Relaxed structures: amorphous Zn0.6B0.4O1.2 on 4H-SiC

The learned potential PET-MAD made the insulator by melting and quenching. DFT then relaxed each cell, the stacks only partly.

A periodic stack with two interfaces, and hydrogen caps where the channel is cut (B24C120H24O84Si120Zn36), relaxed in r2SCAN:
408
Lattice="9.2284 5.328 0 -9.2284 5.328 0 0 0 47.4857" pbc="T T T"
Si -4.649 2.723 0.04
Si 3.028 5.324 0.034
Si -1.542 7.973 -0.003
Si 0.02 10.616 0.023
Si -6.114 5.301 0.065
Si 0.058 5.33 0.079
Si 1.515 8.027 0.096
C -3.092 1.802 0.552
C -0.001 1.756 0.572
C -1.502 4.439 0.596
C 4.59 4.44 0.587
C 7.672 4.441 0.599
C -6.132 7.088 0.588
C -3.077 7.104 0.617
C 3.068 7.112 0.622
C 1.546 4.409 0.673
C -7.664 4.457 0.698
C -4.58 4.455 0.663
C -0.003 7.107 0.663
Si -3.078 1.781 2.49
Si 0 1.773 2.486
Si -7.684 4.447 2.55
Si -4.605 4.445 2.532
Si -1.531 4.439 2.499
Si 1.539 4.428 2.533
Si 4.609 4.435 2.497
Si 7.683 4.439 2.501
Si -6.146 7.101 2.497
Si -3.079 7.103 2.5
Si -0.006 7.104 2.535
Si 3.076 7.104 2.524
C -1.538 0.888 3.142
C 1.538 0.888 3.142
C -6.152 3.552 3.142
C -3.076 3.552 3.142
C 0 3.552 3.142
C 3.076 3.552 3.142
C 6.152 3.552 3.142
C -4.614 6.216 3.142
C -1.538 6.216 3.142
C 1.538 6.216 3.142
C 4.614 6.216 3.142
C 0 8.88 3.142
Si -1.538 0.888 5.036
Si 1.538 0.888 5.036
Si -6.152 3.552 5.036
Si -3.076 3.552 5.036
Si 0 3.552 5.036
Si 3.076 3.552 5.036
Si 6.152 3.552 5.036
Si -4.614 6.216 5.036
Si -1.538 6.216 5.036
Si 1.538 6.216 5.036
Si 4.614 6.216 5.036
Si 0 8.88 5.036
C -3.076 1.776 5.666
C 0 1.776 5.666
C 3.076 1.776 5.666
C -7.69 4.44 5.666
C -4.614 4.44 5.666
C -1.538 4.44 5.666
C 1.538 4.44 5.666
C 4.614 4.44 5.666
C 7.69 4.44 5.666
C -3.076 7.104 5.666
C 0 7.104 5.666
C 3.076 7.104 5.666
Si -3.076 1.776 7.554
Si 0 1.776 7.554
Si 3.076 1.776 7.554
Si -7.69 4.44 7.554
Si -4.614 4.44 7.554
Si -1.538 4.44 7.554
Si 1.538 4.44 7.554
Si 4.614 4.44 7.554
Si 7.69 4.44 7.554
Si -3.076 7.104 7.554
Si 0 7.104 7.554
Si 3.076 7.104 7.554
C 0 0 8.178
C -4.614 2.664 8.178
C -1.538 2.664 8.178
C 1.538 2.664 8.178
C 4.614 2.664 8.178
C -6.152 5.328 8.178
C -3.076 5.328 8.178
C 0 5.328 8.178
C 3.076 5.328 8.178
C 6.152 5.328 8.178
C -1.538 7.992 8.178
C 1.538 7.992 8.178
Si 0 0 10.071
Si -4.614 2.664 10.071
Si -1.538 2.664 10.071
Si 1.538 2.664 10.071
Si 4.614 2.664 10.071
Si -6.152 5.328 10.071
Si -3.076 5.328 10.071
Si 0 5.328 10.071
Si 3.076 5.328 10.071
Si 6.152 5.328 10.071
Si -1.538 7.992 10.071
Si 1.538 7.992 10.071
C -3.076 1.776 10.702
C 0 1.776 10.702
C 3.076 1.776 10.702
C -7.69 4.44 10.702
C -4.614 4.44 10.702
C -1.538 4.44 10.702
C 1.538 4.44 10.702
C 4.614 4.44 10.702
C 7.69 4.44 10.702
C -3.076 7.104 10.702
C 0 7.104 10.702
C 3.076 7.104 10.702
H -3.076 1.776 11.772
H 0 1.776 11.772
H 3.076 1.776 11.772
H -7.69 4.44 11.772
H -4.614 4.44 11.772
H -1.538 4.44 11.772
H 1.538 4.44 11.772
H 4.614 4.44 11.772
H 7.69 4.44 11.772
H -3.076 7.104 11.772
H 0 7.104 11.772
H 3.076 7.104 11.772
H -3.076 1.776 15.632
H 0 1.776 15.632
H 3.076 1.776 15.632
H -7.69 4.44 15.632
H -4.614 4.44 15.632
H -1.538 4.44 15.632
H 1.538 4.44 15.632
H 4.614 4.44 15.632
H 7.69 4.44 15.632
H -3.076 7.104 15.632
H 0 7.104 15.632
H 3.076 7.104 15.632
C -3.076 1.776 16.702
C 0 1.776 16.702
C 3.076 1.776 16.702
C -7.69 4.44 16.702
C -4.614 4.44 16.702
C -1.538 4.44 16.702
C 1.538 4.44 16.702
C 4.614 4.44 16.702
C 7.69 4.44 16.702
C -3.076 7.104 16.702
C 0 7.104 16.702
C 3.076 7.104 16.702
Si 0 0 17.333
Si -4.614 2.664 17.333
Si -1.538 2.664 17.333
Si 1.538 2.664 17.333
Si 4.614 2.664 17.333
Si -6.152 5.328 17.333
Si -3.076 5.328 17.333
Si 0 5.328 17.333
Si 3.076 5.328 17.333
Si 6.152 5.328 17.333
Si -1.538 7.992 17.333
Si 1.538 7.992 17.333
C 0 0 19.227
C -4.614 2.664 19.227
C -1.538 2.664 19.227
C 1.538 2.664 19.227
C 4.614 2.664 19.227
C -6.152 5.328 19.227
C -3.076 5.328 19.227
C 0 5.328 19.227
C 3.076 5.328 19.227
C 6.152 5.328 19.227
C -1.538 7.992 19.227
C 1.538 7.992 19.227
Si -3.076 1.776 19.85
Si 0 1.776 19.85
Si 3.076 1.776 19.85
Si -7.69 4.44 19.85
Si -4.614 4.44 19.85
Si -1.538 4.44 19.85
Si 1.538 4.44 19.85
Si 4.614 4.44 19.85
Si 7.69 4.44 19.85
Si -3.076 7.104 19.85
Si 0 7.104 19.85
Si 3.076 7.104 19.85
C -3.076 1.776 21.738
C 0 1.776 21.738
C 3.076 1.776 21.738
C -7.69 4.44 21.738
C -4.614 4.44 21.738
C -1.538 4.44 21.738
C 1.538 4.44 21.738
C 4.614 4.44 21.738
C 7.69 4.44 21.738
C -3.076 7.104 21.738
C 0 7.104 21.738
C 3.076 7.104 21.738
Si -1.538 0.888 22.369
Si 1.538 0.888 22.369
Si -6.152 3.552 22.369
Si -3.076 3.552 22.369
Si 0 3.552 22.369
Si 3.076 3.552 22.369
Si 6.152 3.552 22.369
Si -4.614 6.216 22.369
Si -1.538 6.216 22.369
Si 1.538 6.216 22.369
Si 4.614 6.216 22.369
Si 0 8.88 22.369
C -1.538 0.888 24.262
C 1.538 0.888 24.262
C -6.152 3.552 24.262
C -3.076 3.552 24.262
C 0 3.552 24.262
C 3.076 3.552 24.262
C 6.152 3.552 24.262
C -4.614 6.216 24.262
C -1.538 6.216 24.262
C 1.538 6.216 24.262
C 4.614 6.216 24.262
C 0 8.88 24.262
Si -6.149 7.104 24.829
Si -0.006 1.773 24.894
Si -7.693 4.443 24.889
Si -4.612 4.44 24.909
Si -1.54 4.442 24.899
Si 1.541 4.442 24.881
Si 4.612 4.439 24.902
Si -3.079 7.103 24.903
Si -0.007 7.101 24.919
Si 3.078 7.102 24.889
Si 6.148 7.102 24.888
Si -1.536 9.757 24.913
C -6.148 7.105 26.659
C -0.013 1.775 26.802
C -4.614 4.447 26.836
C -1.542 4.444 26.793
C 1.547 4.433 26.764
C 4.603 4.432 26.809
C -7.696 4.458 26.778
C -3.1 7.101 26.8
C -0.014 7.092 26.843
C 3.069 7.104 26.761
C 6.135 7.097 26.76
C -1.537 9.738 26.813
Si 1.575 2.646 27.287
Si -6.16 5.376 27.338
Si 4.571 2.644 27.355
Si -1.577 2.661 27.39
Si 0.021 5.293 27.408
Si 3.066 5.341 27.43
Si 6.16 5.316 27.399
Si 1.546 8.007 27.382
Si 4.596 7.977 27.417
Si -0.018 10.644 27.441
Si -3.063 5.343 27.463
Si -1.582 7.961 27.511
O 1.821 2.564 28.932
O -1.626 2.681 29.043
O 6.196 5.334 29.019
O -6.267 5.713 28.976
O -4.936 7.774 29.018
O 1.615 8.121 28.998
O 0.134 5.153 29.075
O -2.968 5.367 29.122
O 3.047 5.439 29.06
O -1.757 7.798 29.139
O 4.623 7.945 29.063
O -0.009 10.634 29.092
B 2.991 1.806 29.486
Zn 0.18 3.33 29.855
Zn -7.66 4.528 29.903
Zn -3.267 3.677 29.991
Zn 4.691 6.166 29.975
Zn 1.724 6.567 30.131
Zn -1.2 6.131 30.194
Zn 7.734 6.119 30.169
Zn -3.438 7.627 30.32
O 2.867 1.831 30.883
O -0.248 2.102 31.218
O 0.184 7.115 31.296
O -6.743 4.068 31.498
O 6.167 5.879 31.531
O 3.238 6.35 31.572
O -2.646 8.844 31.69
B 5.752 4.614 31.82
O -4.285 6.429 31.824
O -3.568 3.351 31.88
O -1.331 4.927 31.904
B 3.18 4.987 31.966
B -5.625 6.701 31.969
O 4.385 4.299 32.073
O 1.953 4.381 32.078
Zn 3.847 8.128 32.231
Zn -0.786 8.544 32.212
Zn -1.662 2.866 32.343
Zn 1.256 2.426 32.5
Zn 0.39 5.647 32.569
O 0.488 10.061 32.645
B 1.77 9.557 32.656
Zn -3.138 5.174 32.756
O -6.41 6.65 33.094
O -0.374 2.317 33.831
O 2.414 9.043 33.781
Zn -0.398 0.376 34.214
O 1.336 6.244 34.166
O -0.827 8.066 34.164
O -2.823 4.336 34.504
O 7.259 4.769 34.751
Zn 1.047 8.079 34.785
Zn -6.493 5.812 34.903
B -1.785 8.785 34.889
Zn -1.191 3.503 35.129
B 1.131 5.252 35.081
O 2.154 4.364 35.259
O -4.614 5.592 35.308
B -3.891 4.416 35.412
O -0.104 5.115 35.693
O 3.139 2.317 35.82
O -8.197 5.416 35.761
Zn -4.257 7.477 35.77
O -2.476 7.967 35.823
B 2.21 3.27 36.096
O -4.217 3.468 36.302
Zn -1.123 6.697 36.488
O 0.654 7.788 36.745
Zn 0.207 1.464 36.871
O -1.287 2.646 36.859
O 1.318 3.08 37.115
Zn -3.096 2.432 37.393
B 1.666 7.41 37.612
Zn 1.209 9.848 37.566
O 2.037 6.07 37.657
Zn -0.25 4.199 37.764
O 3.659 4.316 37.914
O -1.609 5.6 37.968
B 3.245 5.616 38.08
O 8.707 5.3 38.159
O 2.255 8.386 38.341
O 6.412 5.857 38.407
O 4.173 6.449 38.642
Zn -3.192 5.094 38.735
O -5.371 7.437 38.671
B 3.226 3.314 38.751
B 7.717 5.782 38.931
O -7.252 5.975 38.858
B -5.906 6.182 38.944
O -3.31 3.18 39.21
B 5.292 5.761 39.216
O -5.027 5.192 39.251
Zn -5.334 3.171 39.485
O -0.034 3.542 39.689
O 2.337 3.66 39.724
O -1.269 0.973 40.18
B 1.149 3.213 40.209
Zn 0.665 0.465 40.293
O 5.166 5.122 40.347
Zn -1.783 2.921 40.373
O 1.204 2.319 41.318
O 3.913 7.824 41.398
O 0.885 9.715 41.47
O -2.38 4.163 41.768
O 2.416 5.943 41.78
B 3.574 6.647 42.009
Zn 5.783 4.952 42.053
B 2.081 2.456 42.399
Zn -3.969 3.344 42.561
Zn -0.573 9.246 42.576
O 2.491 3.717 42.743
B -1.698 4.786 42.812
B 2.142 5.047 42.797
Zn -7.053 4.697 42.861
O -1.631 6.101 43.004
O 4.415 6.083 42.979
O 6.879 3.974 43.126
O -6.707 6.711 43.097
O -1.129 3.976 43.848
O -5.365 4.116 43.798
O -2.858 2.382 43.888
O 1.481 5.51 43.887
O 0.779 9.151 43.952
B -1.826 2.998 44.516
Zn 5.06 6.589 44.746
Zn 3.084 1.885 44.895
Zn -1.505 6.137 44.898
Zn -2.945 8.887 44.896
B -5.348 4.085 45.147
B 1.533 5.399 45.23
B 0.738 9.219 45.284
O -1.465 2.648 45.794
O 1.643 2.675 45.83
O -4.856 2.938 45.837
O -2.989 5.275 45.831
O 5.999 5.311 45.818
O -1.521 7.91 45.84
O -4.562 7.982 45.758
O -5.964 5.138 45.856
O 0.307 5.441 45.9
O 2.762 5.419 45.868
O 0.164 10.319 45.898
O 1.413 8.207 45.957
Si 1.551 2.644 47.426
Si -1.516 2.67 47.416
Si -3.041 5.331 47.433
Si -4.598 7.982 47.419
Si 6.123 5.336 47.455

A periodic stack with two interfaces, and hydrogen caps where the channel is cut (B24C120H24O84Si120Zn36), relaxed in r2SCAN:
408
Lattice="9.2284 5.328 0 -9.2284 5.328 0 0 0 47.8732" pbc="T T T"
Si -4.652 2.713 0.025
Si 1.526 2.66 -0.005
Si -4.608 7.977 0.048
Si -6.123 5.276 0.114
Si 6.159 5.354 0.076
Si 0.02 10.609 0.051
C -1.544 4.406 0.532
C -0.003 1.758 0.589
C 1.554 4.438 0.571
C 4.626 4.436 0.616
C -6.168 7.088 0.609
C -3.074 7.103 0.64
C -0.016 7.092 0.604
C 3.048 7.097 0.553
C -4.581 4.453 0.684
C 7.691 4.452 0.651
C 6.107 7.122 0.65
C 1.552 9.757 0.688
Si -3.086 1.784 2.527
Si -0.001 1.774 2.505
Si -4.602 4.443 2.537
Si -1.543 4.432 2.473
Si 1.544 4.442 2.486
Si 4.617 4.44 2.509
Si 7.689 4.438 2.525
Si -6.155 7.1 2.519
Si -3.072 7.102 2.509
Si -0.003 7.1 2.498
Si 3.067 7.098 2.481
Si 1.541 9.763 2.546
C -1.538 0.888 3.142
C 1.538 0.888 3.142
C -6.152 3.552 3.142
C -3.076 3.552 3.142
C 0 3.552 3.142
C 3.076 3.552 3.142
C 6.152 3.552 3.142
C -4.614 6.216 3.142
C -1.538 6.216 3.142
C 1.538 6.216 3.142
C 4.614 6.216 3.142
C 0 8.88 3.142
Si -1.538 0.888 5.036
Si 1.538 0.888 5.036
Si -6.152 3.552 5.036
Si -3.076 3.552 5.036
Si 0 3.552 5.036
Si 3.076 3.552 5.036
Si 6.152 3.552 5.036
Si -4.614 6.216 5.036
Si -1.538 6.216 5.036
Si 1.538 6.216 5.036
Si 4.614 6.216 5.036
Si 0 8.88 5.036
C -3.076 1.776 5.666
C 0 1.776 5.666
C 3.076 1.776 5.666
C -7.69 4.44 5.666
C -4.614 4.44 5.666
C -1.538 4.44 5.666
C 1.538 4.44 5.666
C 4.614 4.44 5.666
C 7.69 4.44 5.666
C -3.076 7.104 5.666
C 0 7.104 5.666
C 3.076 7.104 5.666
Si -3.076 1.776 7.554
Si 0 1.776 7.554
Si 3.076 1.776 7.554
Si -7.69 4.44 7.554
Si -4.614 4.44 7.554
Si -1.538 4.44 7.554
Si 1.538 4.44 7.554
Si 4.614 4.44 7.554
Si 7.69 4.44 7.554
Si -3.076 7.104 7.554
Si 0 7.104 7.554
Si 3.076 7.104 7.554
C 0 0 8.178
C -4.614 2.664 8.178
C -1.538 2.664 8.178
C 1.538 2.664 8.178
C 4.614 2.664 8.178
C -6.152 5.328 8.178
C -3.076 5.328 8.178
C 0 5.328 8.178
C 3.076 5.328 8.178
C 6.152 5.328 8.178
C -1.538 7.992 8.178
C 1.538 7.992 8.178
Si 0 0 10.071
Si -4.614 2.664 10.071
Si -1.538 2.664 10.071
Si 1.538 2.664 10.071
Si 4.614 2.664 10.071
Si -6.152 5.328 10.071
Si -3.076 5.328 10.071
Si 0 5.328 10.071
Si 3.076 5.328 10.071
Si 6.152 5.328 10.071
Si -1.538 7.992 10.071
Si 1.538 7.992 10.071
C -3.076 1.776 10.702
C 0 1.776 10.702
C 3.076 1.776 10.702
C -7.69 4.44 10.702
C -4.614 4.44 10.702
C -1.538 4.44 10.702
C 1.538 4.44 10.702
C 4.614 4.44 10.702
C 7.69 4.44 10.702
C -3.076 7.104 10.702
C 0 7.104 10.702
C 3.076 7.104 10.702
H -3.076 1.776 11.772
H 0 1.776 11.772
H 3.076 1.776 11.772
H -7.69 4.44 11.772
H -4.614 4.44 11.772
H -1.538 4.44 11.772
H 1.538 4.44 11.772
H 4.614 4.44 11.772
H 7.69 4.44 11.772
H -3.076 7.104 11.772
H 0 7.104 11.772
H 3.076 7.104 11.772
H -3.076 1.776 15.632
H 0 1.776 15.632
H 3.076 1.776 15.632
H -7.69 4.44 15.632
H -4.614 4.44 15.632
H -1.538 4.44 15.632
H 1.538 4.44 15.632
H 4.614 4.44 15.632
H 7.69 4.44 15.632
H -3.076 7.104 15.632
H 0 7.104 15.632
H 3.076 7.104 15.632
C -3.076 1.776 16.702
C 0 1.776 16.702
C 3.076 1.776 16.702
C -7.69 4.44 16.702
C -4.614 4.44 16.702
C -1.538 4.44 16.702
C 1.538 4.44 16.702
C 4.614 4.44 16.702
C 7.69 4.44 16.702
C -3.076 7.104 16.702
C 0 7.104 16.702
C 3.076 7.104 16.702
Si 0 0 17.333
Si -4.614 2.664 17.333
Si -1.538 2.664 17.333
Si 1.538 2.664 17.333
Si 4.614 2.664 17.333
Si -6.152 5.328 17.333
Si -3.076 5.328 17.333
Si 0 5.328 17.333
Si 3.076 5.328 17.333
Si 6.152 5.328 17.333
Si -1.538 7.992 17.333
Si 1.538 7.992 17.333
C 0 0 19.227
C -4.614 2.664 19.227
C -1.538 2.664 19.227
C 1.538 2.664 19.227
C 4.614 2.664 19.227
C -6.152 5.328 19.227
C -3.076 5.328 19.227
C 0 5.328 19.227
C 3.076 5.328 19.227
C 6.152 5.328 19.227
C -1.538 7.992 19.227
C 1.538 7.992 19.227
Si -3.076 1.776 19.85
Si 0 1.776 19.85
Si 3.076 1.776 19.85
Si -7.69 4.44 19.85
Si -4.614 4.44 19.85
Si -1.538 4.44 19.85
Si 1.538 4.44 19.85
Si 4.614 4.44 19.85
Si 7.69 4.44 19.85
Si -3.076 7.104 19.85
Si 0 7.104 19.85
Si 3.076 7.104 19.85
C -3.076 1.776 21.738
C 0 1.776 21.738
C 3.076 1.776 21.738
C -7.69 4.44 21.738
C -4.614 4.44 21.738
C -1.538 4.44 21.738
C 1.538 4.44 21.738
C 4.614 4.44 21.738
C 7.69 4.44 21.738
C -3.076 7.104 21.738
C 0 7.104 21.738
C 3.076 7.104 21.738
Si -1.538 0.888 22.369
Si 1.538 0.888 22.369
Si -6.152 3.552 22.369
Si -3.076 3.552 22.369
Si 0 3.552 22.369
Si 3.076 3.552 22.369
Si 6.152 3.552 22.369
Si -4.614 6.216 22.369
Si -1.538 6.216 22.369
Si 1.538 6.216 22.369
Si 4.614 6.216 22.369
Si 0 8.88 22.369
C -1.538 0.888 24.262
C 1.538 0.888 24.262
C -6.152 3.552 24.262
C -3.076 3.552 24.262
C 0 3.552 24.262
C 3.076 3.552 24.262
C 6.152 3.552 24.262
C -4.614 6.216 24.262
C -1.538 6.216 24.262
C 1.538 6.216 24.262
C 4.614 6.216 24.262
C 0 8.88 24.262
Si -3.08 1.778 24.882
Si -0.002 1.777 24.885
Si 3.073 1.774 24.895
Si -7.684 4.44 24.892
Si -4.613 4.435 24.9
Si -1.541 4.441 24.895
Si 1.533 4.444 24.919
Si 4.613 4.442 24.895
Si -3.076 7.1 24.883
Si 0.009 7.104 24.876
Si 3.079 7.1 24.915
Si -1.534 9.764 24.881
C 0.025 7.113 26.749
C -3.079 1.778 26.751
C -0.013 1.78 26.765
C 3.073 1.779 26.776
C -7.668 4.442 26.781
C -4.612 4.428 26.801
C 4.618 4.444 26.781
C -1.548 4.45 26.791
C -3.069 7.098 26.773
C 3.082 7.095 26.841
C -1.517 9.753 26.779
C 1.514 4.453 26.858
Si -1.519 7.971 27.328
Si 1.514 2.649 27.422
Si -1.554 2.668 27.389
Si -9.202 5.337 27.358
Si -6.133 5.338 27.419
Si -3.092 5.33 27.42
Si 6.176 5.329 27.369
Si -0.042 5.367 27.419
Si -4.604 7.992 27.387
Si 1.545 8.001 27.434
Si 4.636 7.978 27.437
Si 3.081 5.309 27.461
O 0.074 0.043 29.006
O -1.625 2.673 29.017
O 6.267 5.392 28.988
O -1.386 7.798 29.005
O -4.6 7.97 29.007
O 1.495 2.605 29.05
O 3.146 5.228 29.125
O -6.077 5.325 29.082
O -3.123 5.38 29.076
O -0.307 5.606 29.069
O 4.66 7.955 29.121
O 1.519 8.06 29.088
B -1.046 6.602 29.645
Zn 3.063 3.429 29.904
Zn 4.691 6.099 29.939
Zn -1.444 0.963 29.956
Zn -2.756 3.818 30.144
Zn 3.045 8.869 30.066
Zn 0.111 9.021 30.107
Zn 1.637 0.944 30.186
Zn -4.51 6.404 30.203
O -1.267 6.622 31.011
O 3.063 1.961 31.248
O -1.33 9.868 31.24
B 6.551 4.292 31.348
O -7.778 4.578 31.378
O -3.112 8.343 31.381
O -0.37 1.684 31.486
O 5.65 5.322 31.501
O -5.032 3.787 31.679
O -1.61 3.788 31.673
B -0.516 2.987 31.865
O -3.496 6.178 31.938
B -2.439 7.148 31.853
O 3.343 6.93 32.034
B 4.341 7.894 32.319
Zn -0.505 5.346 32.379
O 0.515 3.667 32.511
Zn 9.176 5.344 32.586
Zn 2.109 2.703 32.778
Zn -6.507 4.58 32.879
Zn 4.347 5.442 32.934
Zn -4.527 7.334 33.08
O -1.862 7.405 33.195
O 5.326 7.546 33.184
O 3.731 3.682 33.363
O 0.373 6.792 33.39
B -0.582 7.785 33.527
O -7.557 6.214 33.635
Zn 2.189 7.105 33.797
O -0.241 9.041 33.972
O 3.004 8.777 34.467
O -0.418 1.019 34.734
B 0.979 0.923 34.83
O 3.427 6.029 34.898
O -4.923 7.082 35.019
Zn 4.797 7.497 35.008
Zn 3.571 3.813 35.277
Zn -1.024 9.912 35.515
O 1.639 3.48 35.74
O -0.651 4.19 35.901
Zn -1.199 2.34 35.996
O -7.666 6.012 36.034
O -2.684 9.018 36.025
Zn -6.647 4.369 36.07
B 0.7 4.414 36.124
B -4.526 6.428 36.112
O 6.188 7.032 36.322
O -5.006 5.272 36.663
B -2.458 7.85 36.687
Zn 2.801 6.135 36.785
O 0.99 5.523 36.882
O -3.519 6.967 36.967
O 4.06 4.55 37.084
O -1.237 7.431 37.136
Zn 1.704 2.219 37.289
Zn -1.2 5.477 37.332
Zn 6.108 5.2 37.371
O 8.244 5.015 37.534
O -0.21 1.964 37.749
O 3.747 7.621 37.719
O 1.763 8.919 37.738
Zn -3.353 2.799 37.908
B -0.324 0.699 38.239
B 4.151 3.691 38.174
O -2.546 4.454 38.281
B 2.848 8.423 38.375
Zn -0.142 8.611 38.42
O 3.173 2.764 38.459
Zn -4.124 5.448 38.453
O 5.296 3.849 38.895
O 5.943 6.545 39.173
O 0.22 0.282 39.419
O 3.124 8.669 39.746
B 4.877 6.242 39.8
O -5.342 5.588 39.906
O 0.626 7.259 39.865
O -1.431 8.226 40.054
Zn 3.236 2.109 40.32
O 3.829 5.961 40.432
B -6.03 4.551 40.499
Zn -3.145 8.557 40.568
B 0.47 0.802 40.713
B -0.461 7.482 40.671
Zn 2.271 7.038 40.815
O 1.452 1.776 40.884
O 4.596 2.81 41.599
O -0.143 0.238 41.742
O -6.602 4.583 41.707
O -0.616 7.005 41.947
Zn -7.179 6.313 42.609
O 1.687 6.993 42.637
B 0.361 6.672 42.871
B -4.631 7.926 42.99
Zn 2.225 8.724 43.391
O -5.618 7.116 43.469
Zn 8.712 5.577 43.618
O -3.713 8.499 43.832
O -0.051 6.063 44.005
O 1.049 1.52 44.191
O 7.101 6.251 44.245
O 0.552 9.327 44.24
O -5.498 4.047 44.265
O 0.517 3.825 44.412
B 0.959 2.65 44.932
B 0.205 5.069 44.91
Zn 4.778 4.413 45.28
Zn -5.988 6.786 45.326
Zn -2.926 7.184 45.312
B 6.981 6.48 45.536
B -5.355 3.991 45.575
B 0.608 9.28 45.603
O 3.266 5.222 46.134
O -1.655 2.211 46.228
O 1.596 2.556 46.192
O 0.032 5.309 46.219
O -3.163 5.478 46.171
O -1.584 8.114 46.237
O 1.337 8.275 46.232
O -4.762 2.968 46.271
O -5.993 5.106 46.307
O 6.177 5.532 46.275
O -4.667 7.946 46.265
O 0.106 10.383 46.292
Si 3.111 5.312 47.738
Si -1.578 2.594 47.844
Si 0.002 5.316 47.843
Si -3.079 5.355 47.782
Si -1.557 8.007 47.84
Si 1.496 8.009 47.867
